Relaxed structures from a DFT study of ZnEt2 adsorbed on bare Ti(0001)

They can include metastable forms and reference structures, such as a clean host or a free molecule. Learned potentials proposed many of the starting structures, and made any amorphous part.

A slab (C4H10Ti64Zn, net moment 7.2 μB), relaxed in r2SCAN+rVV10 with the first 32 atoms held:
79
Lattice="11.7103 0 0 -5.8552 10.1414 0 0 0 31" pbc="T T F"
Ti 0 1.69 5
Ti 2.928 1.69 5
Ti 5.855 1.69 5
Ti 8.783 1.69 5
Ti -1.464 4.226 5
Ti 1.464 4.226 5
Ti 4.391 4.226 5
Ti 7.319 4.226 5
Ti -2.928 6.761 5
Ti 0 6.761 5
Ti 2.928 6.761 5
Ti 5.855 6.761 5
Ti -4.391 9.296 5
Ti -1.464 9.296 5
Ti 1.464 9.296 5
Ti 4.391 9.296 5
Ti 1.464 0.845 7.313
Ti 4.391 0.845 7.313
Ti 7.319 0.845 7.313
Ti 10.246 0.845 7.313
Ti 0 3.381 7.313
Ti 2.928 3.381 7.313
Ti 5.855 3.381 7.313
Ti 8.783 3.381 7.313
Ti -1.464 5.916 7.313
Ti 1.464 5.916 7.313
Ti 4.391 5.916 7.313
Ti 7.319 5.916 7.313
Ti -2.928 8.451 7.313
Ti 0 8.451 7.313
Ti 2.928 8.451 7.313
Ti 5.855 8.451 7.313
Ti 3.031 1.651 9.616
Ti -0.052 1.789 9.714
Ti 1.369 4.188 9.725
Ti 4.448 4.3 9.677
Ti -4.416 9.185 9.665
Ti 1.487 9.286 9.749
Ti 5.779 1.65 9.822
Ti 8.722 1.677 9.764
Ti 7.359 4.213 9.785
Ti -2.888 6.74 9.783
Ti 2.936 6.707 9.768
Ti -0.02 6.819 9.758
Ti 5.816 6.779 9.819
Ti 4.448 9.334 9.767
Ti -1.487 9.383 9.817
Ti -1.386 4.191 9.859
Ti 1.509 0.865 11.625
Ti 2.935 3.322 11.672
Ti 10.271 0.922 11.935
Ti 5.798 3.377 11.924
Ti 1.41 5.856 11.913
Ti 2.951 8.443 11.922
Ti -2.955 8.507 11.937
Ti 7.247 0.825 11.966
Ti 8.833 3.354 11.984
Ti -1.416 5.892 11.986
Ti 4.356 5.882 12.012
Ti 7.315 5.931 11.956
Ti -0.026 8.531 11.956
Ti 5.862 8.504 12.007
Ti 0.175 3.271 12.549
Ti 4.172 0.961 12.554
Zn 2.141 2.058 13.888
H 0.443 4.213 14.344
H 3.99 0.049 14.405
H 4.856 1.645 14.372
H -0.517 2.668 14.392
C 3.894 1.139 14.688
C 0.477 3.129 14.677
C 3.798 1.226 16.201
C 0.582 3.116 16.192
H 3.757 2.266 16.53
H 1.504 3.598 16.523
H 2.898 0.726 16.565
H 0.586 2.093 16.575
H 4.657 0.758 16.691
H -0.253 3.642 16.663

A slab (C4H10Ti64Zn, net moment 7 μB), relaxed in r2SCAN+rVV10 with the first 32 atoms held:
79
Lattice="11.7103 0 0 -5.8552 10.1414 0 0 0 31" pbc="T T F"
Ti 0 1.69 5
Ti 2.928 1.69 5
Ti 5.855 1.69 5
Ti 8.783 1.69 5
Ti -1.464 4.226 5
Ti 1.464 4.226 5
Ti 4.391 4.226 5
Ti 7.319 4.226 5
Ti -2.928 6.761 5
Ti 0 6.761 5
Ti 2.928 6.761 5
Ti 5.855 6.761 5
Ti -4.391 9.296 5
Ti -1.464 9.296 5
Ti 1.464 9.296 5
Ti 4.391 9.296 5
Ti 1.464 0.845 7.313
Ti 4.391 0.845 7.313
Ti 7.319 0.845 7.313
Ti 10.246 0.845 7.313
Ti 0 3.381 7.313
Ti 2.928 3.381 7.313
Ti 5.855 3.381 7.313
Ti 8.783 3.381 7.313
Ti -1.464 5.916 7.313
Ti 1.464 5.916 7.313
Ti 4.391 5.916 7.313
Ti 7.319 5.916 7.313
Ti -2.928 8.451 7.313
Ti 0 8.451 7.313
Ti 2.928 8.451 7.313
Ti 5.855 8.451 7.313
Ti 1.486 4.329 9.621
Ti 0.066 1.6 9.716
Ti 2.849 1.621 9.729
Ti -1.566 4.245 9.663
Ti 4.488 4.228 9.676
Ti 1.474 9.315 9.746
Ti 5.818 1.717 9.764
Ti 8.839 1.719 9.765
Ti 7.323 4.185 9.82
Ti 0.068 6.688 9.826
Ti 2.854 6.711 9.82
Ti -2.926 6.8 9.787
Ti 5.863 6.793 9.782
Ti 4.353 9.241 9.763
Ti -1.421 9.25 9.75
Ti -4.387 9.376 9.853
Ti 0.036 3.41 11.638
Ti 2.878 3.416 11.678
Ti 4.323 0.83 11.913
Ti 10.32 0.823 11.924
Ti 7.327 0.865 11.921
Ti -1.438 5.845 11.927
Ti 4.347 5.865 11.919
Ti 0.053 8.399 11.939
Ti 5.812 3.363 12.004
Ti 8.834 3.356 12.014
Ti 7.321 5.906 11.962
Ti 2.873 8.388 11.967
Ti -2.917 8.509 11.977
Ti 5.859 8.497 11.98
Ti 1.449 1.032 12.534
Ti 1.459 5.656 12.596
Zn 1.377 3.318 13.897
H 0.092 6.535 14.151
H 2.396 0.753 14.329
H 0.58 0.689 14.358
H 2.604 5.765 14.407
C 1.471 1.325 14.656
C 1.723 5.191 14.804
C 0.554 6.117 15.09
H -0.268 5.591 15.575
H 2.132 4.758 15.721
H 0.828 7.001 15.672
C 1.492 1.426 16.171
H 0.602 1.942 16.539
H 2.366 1.985 16.51
H 1.524 0.442 16.647

A slab (C4H10Ti64Zn, net moment 7.7 μB), relaxed in r2SCAN+rVV10 with the first 32 atoms held:
79
Lattice="11.7103 0 0 -5.8552 10.1414 0 0 0 31" pbc="T T F"
Ti 0 1.69 5
Ti 2.928 1.69 5
Ti 5.855 1.69 5
Ti 8.783 1.69 5
Ti -1.464 4.226 5
Ti 1.464 4.226 5
Ti 4.391 4.226 5
Ti 7.319 4.226 5
Ti -2.928 6.761 5
Ti 0 6.761 5
Ti 2.928 6.761 5
Ti 5.855 6.761 5
Ti -4.391 9.296 5
Ti -1.464 9.296 5
Ti 1.464 9.296 5
Ti 4.391 9.296 5
Ti 1.464 0.845 7.313
Ti 4.391 0.845 7.313
Ti 7.319 0.845 7.313
Ti 10.246 0.845 7.313
Ti 0 3.381 7.313
Ti 2.928 3.381 7.313
Ti 5.855 3.381 7.313
Ti 8.783 3.381 7.313
Ti -1.464 5.916 7.313
Ti 1.464 5.916 7.313
Ti 4.391 5.916 7.313
Ti 7.319 5.916 7.313
Ti -2.928 8.451 7.313
Ti 0 8.451 7.313
Ti 2.928 8.451 7.313
Ti 5.855 8.451 7.313
Ti 2.909 1.7 9.71
Ti 5.888 1.73 9.697
Ti -1.471 4.105 9.715
Ti 1.356 4.223 9.724
Ti 4.369 4.254 9.704
Ti 7.393 4.277 9.723
Ti 2.923 6.682 9.733
Ti -2.968 6.806 9.739
Ti 4.444 9.285 9.732
Ti 0.001 1.655 9.758
Ti 5.835 6.727 9.775
Ti 0.048 6.839 9.808
Ti -4.295 9.291 9.802
Ti -1.406 9.252 9.839
Ti 1.378 9.326 9.78
Ti 8.689 1.589 9.865
Ti 5.868 3.501 11.832
Ti -1.476 5.823 11.817
Ti 2.879 3.435 11.851
Ti 2.918 8.426 11.853
Ti 5.941 8.443 11.942
Ti 10.241 0.814 11.979
Ti 1.494 0.884 11.963
Ti 4.374 0.972 11.992
Ti 0 3.312 11.975
Ti 8.737 3.328 11.965
Ti 1.488 5.844 11.975
Ti 4.404 5.937 11.988
Ti 7.337 5.944 11.963
Ti -2.774 8.454 12.099
Ti 7.096 0.736 12.222
Ti -0.036 8.382 12.335
H 5.728 1.998 12.888
H -1.486 7.258 12.997
H 1.628 9.096 13.017
C -1.621 9.528 13.505
C -0.354 10.118 13.57
Zn 1.683 2.612 14.161
H -2.154 9.25 14.428
H 5.945 0.306 14.517
H 3.689 1.235 16.089
C 1.907 2.496 16.11
H 2.186 0.335 16.248
H 2.411 3.41 16.44
C 2.694 1.258 16.542
H 0.912 2.505 16.568
H 2.832 1.216 17.628

The free adsorbate (C4H10Zn), relaxed in r2SCAN+rVV10:
15
C4H10Zn
Zn -0.114 -0.198 -0.001
C 2.541 -1.235 0.641
C 1.509 -1.122 -0.489
H 3.443 -1.765 0.318
H 2.859 -0.255 1.001
H 2.143 -1.777 1.502
H 1.24 -2.121 -0.851
H 1.952 -0.609 -1.349
C -2.344 1.578 -0.639
C -1.732 0.734 0.487
H -2.607 0.969 -1.506
H -3.258 2.087 -0.317
H -1.655 2.349 -0.989
H -1.517 1.368 1.354
H -2.461 -0.004 0.839

A slab (C4H10Ti64Zn, net moment 9.7 μB), relaxed in rev-vdW-DF2 with the first 32 atoms held:
79
Lattice="11.6682 0 0 -5.8341 10.1049 0 0 0 30.8884" pbc="T T F"
Ti 0 1.684 4.982
Ti 2.917 1.684 4.982
Ti 5.834 1.684 4.982
Ti 8.751 1.684 4.982
Ti -1.459 4.211 4.982
Ti 1.459 4.211 4.982
Ti 4.375 4.211 4.982
Ti 7.293 4.211 4.982
Ti -2.917 6.737 4.982
Ti 0 6.737 4.982
Ti 2.917 6.737 4.982
Ti 5.834 6.737 4.982
Ti -4.375 9.262 4.982
Ti -1.459 9.262 4.982
Ti 1.459 9.262 4.982
Ti 4.375 9.262 4.982
Ti 1.459 0.842 7.287
Ti 4.375 0.842 7.287
Ti 7.293 0.842 7.287
Ti 10.209 0.842 7.287
Ti 0 3.369 7.287
Ti 2.918 3.369 7.287
Ti 5.834 3.369 7.287
Ti 8.751 3.369 7.287
Ti -1.459 5.895 7.287
Ti 1.459 5.895 7.287
Ti 4.375 5.895 7.287
Ti 7.293 5.895 7.287
Ti -2.917 8.421 7.287
Ti 0 8.421 7.287
Ti 2.918 8.421 7.287
Ti 5.834 8.421 7.287
Ti 0.091 1.631 9.595
Ti 5.761 1.674 9.642
Ti 1.497 4.303 9.62
Ti -2.945 6.804 9.642
Ti 4.314 9.182 9.62
Ti 2.838 1.659 9.735
Ti 8.719 1.802 9.669
Ti -1.576 4.178 9.67
Ti 4.413 4.199 9.685
Ti 7.363 4.169 9.742
Ti 0.005 6.683 9.698
Ti 5.861 6.708 9.684
Ti 2.872 6.762 9.694
Ti -4.394 9.343 9.735
Ti -1.458 9.262 9.662
Ti 1.507 9.284 9.697
Ti 10.257 0.865 11.641
Ti 0.003 3.315 11.642
Ti 4.323 0.828 11.829
Ti 7.305 0.933 11.79
Ti 5.92 3.328 11.826
Ti 2.857 3.37 11.812
Ti -1.532 5.837 11.791
Ti 7.37 5.839 11.826
Ti 4.355 5.905 11.826
Ti -0.01 8.426 11.807
Ti -2.932 8.472 11.829
Ti 5.802 8.47 11.812
Ti 1.467 5.895 11.9
Ti 2.92 8.412 11.9
Ti 1.356 0.899 12.406
Ti 8.82 3.327 12.392
Zn -0.561 2.006 13.964
H 2.273 1.427 14.106
H -4.481 9.941 14.102
H 7.993 2.735 14.299
H 8.92 4.34 14.3
C 1.307 0.923 14.484
C 8.665 3.417 14.901
C 9.905 2.701 15.413
H 7.986 3.808 15.678
C 1.335 0.903 15.998
H 9.612 1.841 16.038
H -1.164 3.385 16.037
H 0.448 0.391 16.399
H 2.228 0.383 16.383
H 1.341 1.926 16.403

A slab (C4H10Ti64Zn, net moment 3.5 μB), relaxed in vdW-DF2 with the first 32 atoms held:
79
Lattice="11.8977 0 0 -5.9488 10.3037 0 0 0 31.496" pbc="T T F"
Ti 0 1.717 5.08
Ti 2.975 1.717 5.08
Ti 5.949 1.717 5.08
Ti 8.924 1.717 5.08
Ti -1.487 4.294 5.08
Ti 1.487 4.294 5.08
Ti 4.461 4.294 5.08
Ti 7.436 4.294 5.08
Ti -2.975 6.869 5.08
Ti 0 6.869 5.08
Ti 2.975 6.869 5.08
Ti 5.949 6.869 5.08
Ti -4.461 9.445 5.08
Ti -1.487 9.445 5.08
Ti 1.487 9.445 5.08
Ti 4.461 9.445 5.08
Ti 1.487 0.859 7.43
Ti 4.461 0.859 7.43
Ti 7.436 0.859 7.43
Ti 10.41 0.859 7.43
Ti 0 3.435 7.43
Ti 2.975 3.435 7.43
Ti 5.949 3.435 7.43
Ti 8.924 3.435 7.43
Ti -1.487 6.011 7.43
Ti 1.487 6.011 7.43
Ti 4.461 6.011 7.43
Ti 7.436 6.011 7.43
Ti -2.975 8.586 7.43
Ti 0 8.586 7.43
Ti 2.975 8.586 7.43
Ti 5.949 8.586 7.43
Ti 8.895 1.708 9.775
Ti 4.438 4.299 9.842
Ti -0.027 6.917 9.844
Ti -4.519 9.491 9.844
Ti 2.98 1.687 9.923
Ti 0.019 1.783 9.88
Ti 5.945 1.753 9.851
Ti -1.396 4.263 9.895
Ti 1.447 4.25 9.895
Ti 7.404 4.33 9.871
Ti -3.009 6.808 9.867
Ti 3.001 6.883 9.853
Ti 5.979 6.879 9.885
Ti -1.45 9.448 9.863
Ti 1.485 9.413 9.869
Ti 4.444 9.418 9.87
Ti 7.479 0.862 12.029
Ti 10.376 0.901 12.013
Ti 8.951 3.389 12.008
Ti -1.468 5.997 12.044
Ti 1.483 6.014 12.005
Ti -3.004 8.602 11.998
Ti 1.443 0.841 12.135
Ti 4.528 0.824 12.076
Ti 5.921 3.449 12.084
Ti 2.987 3.465 12.112
Ti 4.468 5.988 12.067
Ti 7.437 6.013 12.13
Ti 0.01 8.584 12.114
Ti 2.963 8.575 12.105
Ti 5.968 8.597 12.091
Ti 0.047 3.415 12.351
C 1.604 2.518 13.94
H 1.675 1.452 14.243
H 2.618 2.905 14.183
Zn 8.891 1.731 14.313
H -0.177 3.854 14.409
C 0.602 3.207 14.903
H 0.029 2.485 15.484
H 1.103 3.9 15.581
C 8.844 1.863 16.347
H 6.874 2.82 16.51
H 6.82 1.064 16.639
H 9.423 2.749 16.628
H 9.369 0.99 16.746
C 7.407 1.948 16.903
H 7.399 2.029 17.997

A slab (C4H10Ti64Zn, net moment 9.5 μB), relaxed in rev-vdW-DF2 with the first 32 atoms held:
79
Lattice="11.6682 0 0 -5.8341 10.1049 0 0 0 30.8884" pbc="T T F"
Ti 0 1.684 4.982
Ti 2.917 1.684 4.982
Ti 5.834 1.684 4.982
Ti 8.751 1.684 4.982
Ti -1.459 4.211 4.982
Ti 1.459 4.211 4.982
Ti 4.375 4.211 4.982
Ti 7.293 4.211 4.982
Ti -2.917 6.737 4.982
Ti 0 6.737 4.982
Ti 2.917 6.737 4.982
Ti 5.834 6.737 4.982
Ti -4.375 9.262 4.982
Ti -1.459 9.262 4.982
Ti 1.459 9.262 4.982
Ti 4.375 9.262 4.982
Ti 1.459 0.842 7.287
Ti 4.375 0.842 7.287
Ti 7.293 0.842 7.287
Ti 10.209 0.842 7.287
Ti 0 3.369 7.287
Ti 2.918 3.369 7.287
Ti 5.834 3.369 7.287
Ti 8.751 3.369 7.287
Ti -1.459 5.895 7.287
Ti 1.459 5.895 7.287
Ti 4.375 5.895 7.287
Ti 7.293 5.895 7.287
Ti -2.917 8.421 7.287
Ti 0 8.421 7.287
Ti 2.918 8.421 7.287
Ti 5.834 8.421 7.287
Ti -0.026 1.654 9.631
Ti 2.88 1.68 9.644
Ti 5.836 1.722 9.646
Ti -1.488 4.055 9.589
Ti 1.298 4.222 9.601
Ti 4.357 4.273 9.623
Ti 7.402 4.266 9.608
Ti 4.412 9.285 9.626
Ti 2.92 6.638 9.659
Ti 5.781 6.697 9.708
Ti -2.969 6.82 9.655
Ti 0.044 6.818 9.746
Ti -4.303 9.273 9.715
Ti 1.377 9.281 9.708
Ti 8.63 1.585 9.819
Ti -1.403 9.253 9.787
Ti 2.848 3.46 11.72
Ti 5.869 3.497 11.695
Ti -1.507 5.78 11.671
Ti 2.923 8.394 11.719
Ti -0.014 3.31 11.836
Ti 7.301 5.922 11.836
Ti 5.861 8.42 11.817
Ti 10.23 0.783 11.861
Ti 1.424 0.91 11.871
Ti 8.708 3.362 11.854
Ti 1.513 5.808 11.86
Ti 4.331 1.016 11.97
Ti 4.377 5.914 11.962
Ti -2.792 8.455 11.997
Ti 7.034 0.719 12.151
Ti -0.045 8.335 12.254
H 5.743 2.039 12.825
H -1.511 7.21 12.874
H 1.637 9.045 12.907
C -1.617 9.477 13.428
C -0.354 10.081 13.508
Zn 1.658 2.727 14.057
H -2.176 9.183 14.341
H 5.934 0.29 14.467
H 3.816 1.567 16.004
C 1.908 2.647 16.026
H 2.4 0.517 16.193
H 2.321 3.622 16.33
C 2.819 1.498 16.467
H 0.908 2.562 16.482
H 2.969 1.49 17.56

A slab (C4H10Ti64Zn, net moment 2.7 μB), relaxed in vdW-DF2 with the first 32 atoms held:
79
Lattice="11.8977 0 0 -5.9488 10.3037 0 0 0 31.496" pbc="T T F"
Ti 0 1.717 5.08
Ti 2.975 1.717 5.08
Ti 5.949 1.717 5.08
Ti 8.924 1.717 5.08
Ti -1.487 4.294 5.08
Ti 1.487 4.294 5.08
Ti 4.461 4.294 5.08
Ti 7.436 4.294 5.08
Ti -2.975 6.869 5.08
Ti 0 6.869 5.08
Ti 2.975 6.869 5.08
Ti 5.949 6.869 5.08
Ti -4.461 9.445 5.08
Ti -1.487 9.445 5.08
Ti 1.487 9.445 5.08
Ti 4.461 9.445 5.08
Ti 1.487 0.859 7.43
Ti 4.461 0.859 7.43
Ti 7.436 0.859 7.43
Ti 10.41 0.859 7.43
Ti 0 3.435 7.43
Ti 2.975 3.435 7.43
Ti 5.949 3.435 7.43
Ti 8.924 3.435 7.43
Ti -1.487 6.011 7.43
Ti 1.487 6.011 7.43
Ti 4.461 6.011 7.43
Ti 7.436 6.011 7.43
Ti -2.975 8.586 7.43
Ti 0 8.586 7.43
Ti 2.975 8.586 7.43
Ti 5.949 8.586 7.43
Ti -0.037 1.695 9.815
Ti 2.948 1.726 9.843
Ti 5.954 1.748 9.831
Ti -1.509 4.149 9.775
Ti 1.342 4.282 9.803
Ti 4.4 4.343 9.823
Ti 7.541 4.35 9.797
Ti 2.986 6.8 9.833
Ti -3.018 6.949 9.85
Ti 4.502 9.461 9.818
Ti 5.907 6.816 9.893
Ti 0.026 6.95 9.932
Ti -4.388 9.447 9.899
Ti 1.418 9.456 9.893
Ti 8.797 1.615 10.013
Ti -1.428 9.455 9.988
Ti 5.974 3.58 11.918
Ti -1.539 5.89 11.917
Ti 2.881 3.519 12.01
Ti 2.987 8.563 11.962
Ti 5.986 8.582 12.048
Ti 10.433 0.798 12.087
Ti 1.442 0.923 12.081
Ti -0.035 3.372 12.079
Ti 8.886 3.435 12.077
Ti 1.546 5.939 12.054
Ti 7.445 6.036 12.071
Ti 4.416 1.059 12.222
Ti 4.46 6.035 12.167
Ti -2.848 8.631 12.235
Ti 7.155 0.724 12.391
Ti -0.043 8.492 12.498
H 5.884 2.102 13.042
H -1.522 7.348 13.101
H 1.67 9.223 13.13
C -1.656 9.671 13.708
C -0.393 10.267 13.79
Zn 1.588 2.641 14.383
H -2.206 9.39 14.62
H 6.001 0.261 14.749
H 3.753 1.462 16.391
C 1.816 2.499 16.4
H 2.369 0.376 16.499
H 2.2 3.464 16.744
C 2.754 1.348 16.822
H 0.819 2.371 16.831
H 2.874 1.303 17.911
